Relaxed crystal structures

SrCu2Ge2 (P4/nmm), relaxed in r2SCAN:
{"group": "P4/nmm", "origin": 2, "cell": {"a": 4.252, "c": 10.184}, "sites": [["Sr", "2c", 0.25, 0.25, 0.254], ["Ge", "2a", 0.75, 0.25, 0], ["Cu", "2b", 0.75, 0.25, 0.5], ["Ge", "2c", 0.25, 0.25, 0.625], ["Cu", "2c", 0.25, 0.25, 0.8704]]}

CaCu2Sn2 (P4/nmm), relaxed in r2SCAN:
{"group": "P4/nmm", "origin": 2, "cell": {"a": 4.403, "c": 10.822}, "sites": [["Ca", "2c", 0.25, 0.25, 0.2645], ["Sn", "2a", 0.75, 0.25, 0], ["Cu", "2b", 0.75, 0.25, 0.5], ["Sn", "2c", 0.25, 0.25, 0.6279], ["Cu", "2c", 0.25, 0.25, 0.8619]]}

BaCu2Ge2 (Pnma), relaxed in r2SCAN:
{"group": "Pnma", "cell": {"a": 8.107, "b": 4.332, "c": 11.814}, "sites": [["Ba", "4c", 0.2427, 0.75, 0.3253], ["Cu", "4c", 0.0733, 0.25, 0.1279], ["Cu", "4c", 0.4172, 0.75, 0.0231], ["Ge", "4c", 0.3853, 0.25, 0.131], ["Ge", "4c", 0.1211, 0.75, 0.0397]]}

BaCu2Se2 (Pnma), no spin, relaxed in r2SCAN:
{"group": "Pnma", "cell": {"a": 9.577, "b": 4.197, "c": 10.785}, "sites": [["Ba", "4c", 0.2587, 0.75, 0.3228], ["Cu", "4c", 0.0556, 0.25, 0.1116], ["Cu", "4c", 0.4217, 0.75, 0.0429], ["Se", "4c", 0.479, 0.25, 0.1691], ["Se", "4c", 0.159, 0.75, 0.0391]]}
